Relaxed structures: amorphous Sb51Ge13Se36

A learned potential made each cell by melting and quenching, and DFT then relaxed it at 0 K.

A cell of the glass, with its volume free (Ge13Sb50Se35), relaxed in r2SCAN+rVV10:
98
Lattice="14.3369 0 0 0 14.3369 0 0 0 14.3369" pbc="T T T"
Se 7.284 10.082 0.509
Ge 6.464 2.759 0.624
Sb 8.971 13.44 0.644
Se 4.074 8.424 0.755
Se 10.776 0.978 0.955
Sb 4.885 4.835 1.19
Ge 2.284 1.598 1.696
Sb 14.213 10.792 1.768
Se 0.04 0.802 2.005
Ge 6.138 8.543 2.033
Ge 11.674 9.947 2.076
Se 3.902 14.264 2.11
Sb 7.27 6.083 2.23
Sb 1.096 5.462 2.629
Se 0.993 8.576 2.561
Sb 9.79 2.826 2.693
Sb 7.319 1.379 2.789
Se 13.001 4.357 2.766
Se 11.54 7.71 3.103
Se 2.439 3.331 3.38
Sb 10.866 12.16 3.453
Se 6.982 12.067 3.72
Sb 3.156 10.985 3.833
Ge 5.678 10.083 3.916
Sb 13.907 2.248 4.125
Se 3.888 6.73 4.097
Sb 13.694 12.188 4.255
Ge 13.73 8.224 4.397
Sb 11.281 1.147 4.465
Sb 5.37 2.67 4.495
Sb 9.363 8.52 4.545
Sb 4.179 13.58 4.749
Sb 6.118 5.494 4.924
Se 0.336 6.043 5.32
Sb 9.002 4.112 5.634
Se 1.806 0.055 5.778
Se 6.499 8.931 5.838
Se 8.251 0.236 6.024
Sb 10.396 10.816 5.967
Ge 7.54 12.157 6.191
Sb 2.635 7.03 6.34
Sb 2.342 9.914 6.354
Sb 13.357 10.222 6.389
Sb 9.312 6.718 6.809
Sb 11.185 2.729 6.907
Se 3.042 3.656 6.922
Sb 6.128 1.351 6.963
Sb 11.916 5.597 7.412
Se 5.214 12.415 7.386
Ge 2.256 1.514 7.614
Sb 4.902 9.847 7.784
Se 11.828 13.675 7.753
Sb 7.429 3.632 8.042
Sb 14.112 12.476 8.184
Se 0.029 1.905 8.502
Se 5.008 6.684 8.842
Se 8.441 10.045 8.792
Sb 0.483 4.584 8.996
Ge 4.312 4.222 9.131
Sb 8.538 12.597 9.282
Se 9.302 2.427 9.393
Se 3.203 0.588 9.609
Se 0.214 7.654 9.628
Sb 10.351 4.926 9.836
Se 2.492 10.503 9.785
Se 11.035 7.865 9.983
Ge 11.138 12.915 9.975
Sb 7.405 6.358 10.111
Sb 12.829 10.853 10.22
Ge 0.868 0.267 10.411
Se 2.382 4.52 10.715
Sb 4.568 11.868 10.959
Sb 12.828 4.251 11.119
Sb 8.757 8.838 11.084
Sb 2.29 8.293 11.159
Ge 12.884 6.963 11.299
Sb 6.181 3.375 11.528
Se 5.512 9.428 11.492
Se 7.511 12.445 11.677
Sb 11.49 0.482 11.821
Sb 0.441 11.972 11.981
Sb 8.546 0.453 12.49
Se 0.761 1.437 12.607
Sb 4.984 5.778 12.803
Se 1.002 9.534 13.115
Sb 10.585 11.718 13.146
Sb 5.152 1.217 13.16
Sb 7.745 6.451 13.189
Sb 8.444 3.645 13.306
Se 3.939 12.024 13.498
Sb 2.735 2.752 13.636
Ge 5.187 10.038 13.769
Sb 12.908 13.195 13.849
Sb 13.112 7.617 13.934
Se 0.632 5.514 13.973
Se 11.184 5.72 14.134
Sb 12.951 3.836 14.194
Se 10.658 9.323 14.32

A cell of the glass, with its volume free (Ge13Sb52Se37), relaxed in r2SCAN+rVV10:
102
Lattice="14.5988 0 0 0 14.5988 0 0 0 14.5988" pbc="T T T"
Se 7.296 1.976 0.068
Sb 4.894 9.661 0.103
Se 2.805 6.805 0.392
Sb 12.032 2.472 0.61
Sb 2.732 12.396 0.607
Ge 4.386 5.03 0.695
Sb 9.285 9.517 0.829
Sb 4.995 1.297 1.097
Sb 14.142 5.878 1.301
Sb 13.722 10.695 1.302
Se 6.883 12.676 1.321
Ge 9.283 13.131 1.512
Se 10.417 7.276 1.591
Sb 1.442 1.866 1.803
Sb 13.466 0.595 2.405
Se 6.805 8.006 2.542
Sb 9.527 0.938 2.788
Sb 12.292 4.288 2.868
Se 8.444 4.407 2.878
Sb 13.39 8.276 2.956
Sb 10.084 11.086 3.091
Sb 4.18 4.387 3.228
Ge 8.73 6.745 3.257
Sb 0.711 4.198 3.367
Sb 13.132 12.426 3.574
Sb 6.867 0.26 3.837
Se 1.148 12.727 3.838
Se 1.237 8.684 3.904
Sb 4.765 7.203 4.004
Ge 6.573 4.197 4.388
Sb 7.523 10.916 4.379
Se 4.023 13.819 4.729
Sb 12.801 1.84 4.884
Se 10.786 0.105 4.963
Ge 1.692 10.752 5.1
Sb 2.759 1.481 5.204
Ge 12.155 7.553 5.335
Ge 9.636 7.373 5.524
Sb 4.381 10.454 5.485
Ge 6.61 2.131 5.701
Se 13.464 5.558 5.746
Se 6.301 6.133 5.817
Sb 7.862 13.219 6.024
Sb 10.029 3.478 6.183
Ge 8.354 9.347 6.425
Sb 0.349 0.549 6.601
Se 2.11 4.489 6.753
Sb 0.755 7.173 6.919
Se 13.224 8.836 6.997
Sb 5.09 12.873 6.997
Ge 0.652 11.363 7.241
Se 13.061 12.31 7.225
Se 9.596 5.818 7.318
Sb 4.625 1.723 7.383
Se 8.193 2.192 7.452
Se 4.24 8.781 7.487
Se 10.116 10.37 7.678
Se 11.52 2.383 8.002
Se 2.018 13.204 7.967
Sb 4.37 4.53 8.172
Sb 0.858 2.785 8.445
Sb 6.652 8.528 8.405
Sb 13.038 4.424 8.721
Se 1.257 9.78 8.988
Se 0.637 6.357 9.453
Se 6.623 10.931 9.492
Se 9.191 13.696 9.575
Sb 12.935 11.777 9.797
Se 7.451 4.731 9.948
Sb 9.183 11.133 10.007
Sb 11.728 14.377 10.01
Sb 13.792 8.447 10.153
Se 3.404 3.682 10.441
Ge 0.842 12.733 10.394
Se 0.208 0.513 10.642
Se 10.829 6.749 10.6
Se 5.99 1.139 10.74
Sb 3.348 11.806 10.982
Se 13.174 3.735 11.326
Se 4.132 7.381 11.308
Sb 9.805 2.224 11.609
Ge 8.797 5.84 11.564
Sb 5.744 3.553 11.692
Se 7.935 8.025 12.196
Sb 2.158 6.09 12.536
Se 14.226 11.8 12.545
Sb 7.74 0.44 12.563
Sb 12.329 5.879 12.561
Sb 11.726 0.313 12.849
Sb 1.463 0.96 12.835
Sb 14.595 8.051 12.879
Ge 5.717 7.689 13.099
Sb 4.237 13.701 13.132
Sb 2.468 10.242 13.25
Se 9.534 4.252 13.282
Sb 6.439 11.789 13.495
Sb 10.041 12.675 13.552
Sb 11.64 10.273 13.929
Se 3.663 3.052 14.148
Sb 0.106 3.152 14.148
Se 6.416 5.731 14.289
Sb 0.174 13.487 14.405

A cell of the glass, with its volume free (Ge13Sb50Se35), relaxed in r2SCAN+rVV10:
98
Lattice="14.4377 0 0 0 14.4377 0 0 0 14.4377" pbc="T T T"
Se 14.352 1.642 0.087
Sb 3.718 4.891 0.547
Sb 7.926 8.368 0.659
Sb 7.882 3.574 0.843
Se 14.15 9.936 0.784
Sb 8.388 13.76 0.931
Ge 1.974 1.806 1.23
Sb 10.032 1.713 1.258
Ge 1.815 8.787 1.255
Se 12.041 4.778 1.37
Sb 12.485 7.358 1.365
Ge 4.621 13.465 1.429
Sb 10.431 9.544 1.533
Se 4.936 11.177 1.949
Sb 0.704 12.453 2.064
Se 6.274 0.445 2.217
Sb 8.822 5.711 2.521
Se 5.052 7.424 2.635
Ge 2.709 10.638 2.643
Se 2.68 14.315 2.648
Se 1.274 7.006 2.737
Se 1.766 3.463 2.891
Sb 11.452 12.103 3.072
Se 8.9 12.588 3.195
Sb 12.93 0.456 3.356
Sb 5.847 3.399 3.572
Sb 10.133 1.567 4.128
Sb 6.586 6.056 4.347
Sb 14.043 3.043 4.384
Sb 10.558 4.446 4.529
Sb 12.437 7.258 4.549
Sb 3.202 7.353 4.455
Sb 9.811 8.508 4.679
Sb 13.762 9.821 4.831
Se 6.84 9.822 4.925
Se 2.935 9.895 4.905
Se 14.176 13.455 5.306
Ge 7.718 2.505 5.399
Sb 6.418 12.381 5.539
Sb 11.205 10.915 5.623
Sb 4.23 2.272 5.724
Se 0.935 2.573 6.509
Se 6.308 0.961 6.658
Sb 8.754 4.756 6.77
Sb 1.507 0.037 6.942
Sb 13.328 5.678 6.971
Se 4.461 4.477 7.117
Sb 6.417 8.488 7.094
Se 11.465 1.474 7.297
Sb 9.194 7.673 7.348
Ge 13.969 9.199 7.387
Se 4.661 11.949 7.438
Se 0.897 7.232 7.492
Sb 8.561 11.988 7.461
Ge 12.368 13.6 7.621
Se 0.906 10.904 8.475
Sb 8.734 0.104 8.849
Sb 11.709 9.209 9
Sb 6.4 10.727 8.953
Se 14.367 14.235 8.988
Ge 11.971 6.5 9.219
Ge 12.058 2.635 9.328
Ge 4.612 3.569 9.284
Sb 0.001 3.887 9.37
Sb 10.108 4.574 9.42
Se 3.369 1.536 9.647
Sb 2.973 9.701 9.601
Se 6.872 3.168 9.859
Sb 10.997 13.202 10.154
Se 6.708 13.664 10.298
Se 3.746 5.401 10.555
Se 3.259 12.059 10.675
Sb 13.604 10.622 10.874
Se 8.538 7.839 11.06
Sb 0.905 8.287 11.115
Sb 1.755 2.782 11.332
Sb 13.44 5.692 11.378
Sb 11.894 1.117 11.56
Sb 8.759 10.396 11.611
Sb 6.304 1.374 11.682
Sb 0.266 0.45 12.142
Ge 9.206 13.264 12.338
Se 8.787 1.317 12.498
Sb 5.373 5.583 12.596
Sb 9.193 4.444 12.809
Se 4.571 8.01 12.918
Se 11.646 7.596 13.11
Sb 3.32 11.285 13.137
Ge 9.302 7.031 13.2
Sb 11.286 10.422 13.244
Sb 11.967 3.852 13.329
Ge 2.205 7.795 13.415
Se 4.309 13.646 13.526
Sb 0.545 12.071 13.644
Se 1.518 5.532 13.724
Se 7.162 10.434 13.65
Se 11.068 13.069 14.034
Se 3.779 2.381 14.258

A cell of the glass, with its volume free (Ge13Sb52Se37), relaxed in r2SCAN+rVV10:
102
Lattice="14.597 0 0 0 14.597 0 0 0 14.597" pbc="T T T"
Ge 8.84 4.042 0.04
Sb 1.987 3.08 0.328
Ge 9.63 7.801 0.351
Se 4.529 0.148 0.645
Sb 6.2 3.679 0.649
Se 12.332 12.321 0.817
Se 2.168 5.634 0.88
Sb 0.562 9.295 0.917
Se 5.962 11.258 1.03
Ge 14.376 13.434 1.171
Sb 13.968 6.667 1.349
Sb 6.759 13.784 1.353
Se 1.787 12.238 1.6
Se 11.752 8.339 1.804
Se 10.19 4.951 1.872
Se 7.859 7.816 2.065
Sb 10.22 0.808 2.468
Sb 7.894 10.358 2.535
Se 3.969 8.135 2.556
Sb 11.914 3.129 2.668
Sb 2.778 14.44 2.905
Se 13.893 0.243 3.031
Sb 7.718 2.015 3.258
Ge 2.445 5.446 3.297
Sb 5.152 5.926 3.359
Se 0.903 3.639 3.77
Sb 4.224 10.709 3.872
Se 5 13.455 4.044
Sb 1.707 7.852 4.136
Sb 11.064 7.907 4.314
Se 13.777 10.857 4.284
Sb 11.18 10.804 4.353
Sb 8.678 4.503 4.543
Se 4.193 2.286 4.676
Se 6.529 10.028 4.761
Ge 14.108 13.143 4.769
Se 1.8 13.213 5.227
Sb 10.935 2.958 5.363
Sb 13.598 6.826 5.364
Se 8.532 13.028 5.466
Ge 2.115 2.948 5.675
Sb 7.849 0.897 5.986
Sb 5.808 6.872 6.017
Se 3.146 10.362 6.24
Se 12.41 14.074 6.152
Sb 4.929 0.28 6.267
Sb 3.157 7.809 6.665
Se 0.989 1.299 6.908
Sb 12.494 4.768 7
Ge 11.058 10.544 6.99
Se 8.048 3.916 7.126
Sb 5.429 4.256 7.266
Se 2.244 4.706 7.288
Se 8.796 9.985 7.567
Ge 8.224 12.288 7.744
Se 5.818 12.085 7.925
Sb 10.332 6.417 8.007
Sb 14.469 8.038 7.953
Ge 12.172 12.52 8.002
Ge 11.904 8.622 8.221
Se 14.38 11.674 8.244
Sb 11.012 1.791 8.865
Sb 2.696 13.126 8.91
Sb 1.53 2.719 9.029
Sb 8.174 1.174 9.154
Se 4.083 2.01 9.374
Se 7.185 6.949 9.739
Sb 5.132 8.645 9.73
Ge 5.994 4.826 9.858
Sb 14.241 5.855 9.86
Se 2.589 10.754 10.036
Sb 5.398 13.517 10.079
Ge 14.055 10.158 10.204
Sb 11.649 13.916 10.231
Se 11.599 9.888 10.285
Sb 8.829 13.187 10.318
Se 3.255 6.966 10.426
Se 1.187 14.54 10.482
Sb 11.411 6.051 10.667
Sb 7.929 3.378 11.035
Sb 11.165 3.234 11.368
Se 13.71 2.57 11.585
Sb 3.369 1.072 11.739
Ge 4.477 5.327 11.747
Sb 8.585 9.096 11.82
Sb 14.297 7.849 12.005
Sb 2.31 3.763 12.151
Se 14.194 11.754 12.158
Se 5.39 12.029 12.255
Sb 5.811 9.415 12.456
Sb 2.311 11.419 12.545
Sb 8.576 6.149 12.727
Sb 6.15 2.039 12.883
Sb 2.231 8.55 13.281
Sb 8.004 14.498 13.348
Se 13.428 5.754 13.62
Sb 5.867 6.286 13.844
Se 0.413 0.209 13.947
Sb 12.903 10.227 13.894
Se 9.42 10.096 14.066
Sb 13.772 2.549 14.193
Sb 10.098 1.625 14.297

A cell of the glass, with its volume free (Ge13Sb50Se35), relaxed in r2SCAN+rVV10:
98
Lattice="14.2913 0 0 0 14.2913 0 0 0 14.2913" pbc="T T T"
Sb 0.96 11.013 0.047
Sb 11.011 13.313 0.037
Sb 4.739 6.602 0.107
Se 6.642 3.321 0.26
Se 7.283 7.207 0.313
Se 12.578 10.369 0.457
Se 8.022 11.389 0.461
Sb 1.378 0.073 0.783
Sb 1.544 7.391 0.939
Se 10.151 4.825 1.131
Sb 5.235 0.522 1.343
Ge 12.758 2.488 1.342
Sb 4.793 9.844 1.38
Sb 12.918 7.606 1.696
Se 0.797 2.242 2.236
Sb 4.571 4.536 2.178
Se 3.291 13.517 2.43
Sb 8.68 2.178 2.522
Se 2.408 9.377 2.455
Ge 7.865 12.072 2.725
Ge 11.443 13.477 2.687
Se 13.809 12.959 3.045
Ge 7.15 0.063 3.147
Se 13.227 5.375 3.162
Sb 9.835 7.692 3.221
Se 2.741 5.904 3.537
Sb 11.301 1.747 3.628
Se 5.763 11.04 3.577
Sb 6.935 7.616 3.652
Se 6.592 5.055 3.761
Se 10.06 11.732 3.784
Sb 13.248 9.447 4.099
Ge 14.205 0.874 4.252
Sb 10.827 5.215 4.477
Se 4.072 2.451 4.838
Se 2.342 11.512 5.189
Sb 2.479 0.5 5.441
Ge 2.809 4.387 5.365
Sb 0.162 7.136 5.381
Se 6.401 14.086 5.36
Sb 10.905 8.846 5.663
Sb 7.568 2.327 5.884
Sb 3.41 9.262 6.042
Ge 0.232 10.906 6.149
Se 0.646 3.845 6.183
Sb 9.985 0.779 6.327
Se 7.179 8.071 6.288
Sb 7.241 10.652 6.405
Se 13.026 12.86 6.396
Se 8.521 4.861 6.643
Sb 12.086 6.454 6.829
Se 4.048 5.606 7.033
Sb 11.778 2.693 7.508
Sb 9.936 11.125 7.549
Sb 1.099 1.713 7.717
Sb 1.041 8.783 7.683
Sb 4.074 13.31 7.917
Sb 4.888 10.53 8.222
Sb 6.341 1.779 8.529
Ge 9.716 4.019 8.485
Sb 8.45 13.842 8.481
Se 1.573 12.929 8.724
Sb 2.121 5.645 8.759
Sb 12.287 12.769 8.902
Sb 6.391 6.709 9.334
Se 9.932 6.218 9.501
Sb 2.936 2.929 9.633
Sb 10.185 9.378 9.826
Sb 12.425 1.215 9.857
Ge 8.261 2.814 10.044
Se 7.178 9.031 10.095
Sb 13.282 9.449 10.281
Sb 3.231 9.527 10.52
Sb 4.638 0.118 10.595
Se 13.639 6.882 10.572
Sb 9.692 0.693 10.83
Sb 3.883 6.633 10.794
Sb 2.492 12.399 11.096
Ge 11.509 6.174 11.284
Sb 6.725 12.554 11.401
Sb 7.486 4.973 11.473
Se 10.245 11.236 11.671
Sb 1.082 2.307 11.856
Se 11.653 3.929 12
Sb 5.533 10.012 12.231
Se 0.18 12.464 12.224
Sb 4.93 4.256 12.613
Ge 11.902 9.672 12.569
Se 10.576 7.656 12.917
Se 1.093 4.601 13.038
Se 1.256 8.784 13.012
Se 2.979 1.368 13.425
Se 12.786 0.88 13.783
Se 3.874 11.57 13.897
Ge 6.969 13.469 13.947
Sb 8.984 1.039 14.111
Ge 8.253 5.071 14.119
Sb 12.92 4.8 14.166

A cell of the glass, with its volume free (Ge13Sb52Se37), relaxed in r2SCAN+rVV10:
102
Lattice="14.5115 0 0 0 14.5115 0 0 0 14.5115" pbc="T T T"
Se 2.074 1.485 0.37
Sb 3.105 3.889 0.738
Sb 2.579 11.337 0.743
Sb 13.186 11.686 0.929
Sb 7.817 0.652 1.214
Se 14.402 5.86 1.311
Sb 12.769 2.905 1.44
Se 8.394 7.765 1.412
Ge 11.453 9.696 1.372
Sb 4.093 13.76 1.446
Se 3.536 7.414 1.629
Sb 4.805 9.904 1.914
Sb 0.461 8.253 2.182
Se 6.408 5.112 2.303
Sb 8.909 10.121 2.323
Sb 0.355 1.161 2.388
Se 9.119 3.489 2.576
Se 6.142 12.483 2.648
Sb 10.032 13.937 2.588
Sb 10.457 5.809 2.777
Ge 10.922 1.899 3.075
Se 12.555 8.582 3.214
Se 5.205 1.795 3.448
Ge 4.848 6.493 3.417
Sb 1.427 11.332 3.431
Sb 13.255 4.988 3.507
Sb 1.263 3.483 3.941
Sb 13.044 11.794 3.915
Sb 2.672 13.812 4.083
Ge 6.581 3.683 4.313
Se 13.364 14.335 4.621
Sb 1.556 7.155 4.742
Sb 8.507 6.705 4.819
Sb 3.336 9.458 4.809
Se 5.783 8.071 4.941
Se 9.765 8.975 4.908
Se 4.14 4.697 4.956
Sb 4.941 12.487 5.209
Ge 5.849 0.496 5.341
Se 8.287 0.567 5.409
Sb 11.314 2.929 5.518
Se 1.034 2.348 6.233
Se 14.447 10.059 6.518
Se 10.815 11.664 6.615
Sb 8.642 2.903 6.667
Sb 8.514 10.465 6.751
Sb 12.426 0.704 6.916
Se 12.537 6.527 6.908
Ge 0.124 7.661 7.009
Se 2.639 12.621 7.039
Sb 3.491 5.915 7.149
Se 5.083 1.661 7.255
Ge 2.499 10.234 7.36
Sb 9.274 6.156 7.59
Ge 1.392 4.255 7.774
Sb 10.017 13.876 7.878
Se 6.64 5.937 8.144
Sb 13.11 4.215 8.309
Se 5.447 9.815 8.45
Sb 6.397 14.346 8.628
Ge 9.334 8.654 8.656
Ge 14.092 10.87 8.747
Se 9.632 2.16 8.989
Sb 0.022 13.513 9.061
Se 2.757 3 9.382
Sb 11.748 9.677 9.387
Sb 0.839 7.217 9.629
Ge 6.127 7.778 9.606
Se 4.497 13.338 10.08
Sb 1.583 9.891 10.226
Se 8.055 11.821 10.248
Sb 11.843 13.639 10.17
Ge 5.767 11.351 10.33
Se 13.91 2.217 10.35
Sb 11.429 5.43 10.412
Sb 7.227 1.827 10.552
Se 4.085 7.177 10.627
Ge 12.907 7.624 10.609
Sb 4.548 4.622 11.151
Sb 8.206 8.299 11.232
Se 0.947 13.144 11.47
Sb 1.785 2.128 11.701
Sb 8.407 5.355 11.652
Sb 11.464 11.286 11.727
Sb 11.762 1.643 11.778
Sb 8.658 14.289 11.987
Se 4.849 1.674 12.329
Se 4.738 10.65 12.373
Sb 14.311 10.928 12.435
Se 12.363 4.525 12.692
Sb 2.1 4.827 12.705
Se 13.309 8.047 12.936
Se 6.166 5.438 13.282
Sb 10.775 8.283 13.672
Se 13.039 0.572 13.821
Se 9.197 1.818 13.772
Sb 6.358 9.163 13.797
Sb 6.735 13.196 13.887
Sb 10.245 5.436 13.973
Se 8.278 11.012 14.119
Sb 5.747 3.03 14.371
Sb 11.125 13.438 14.48
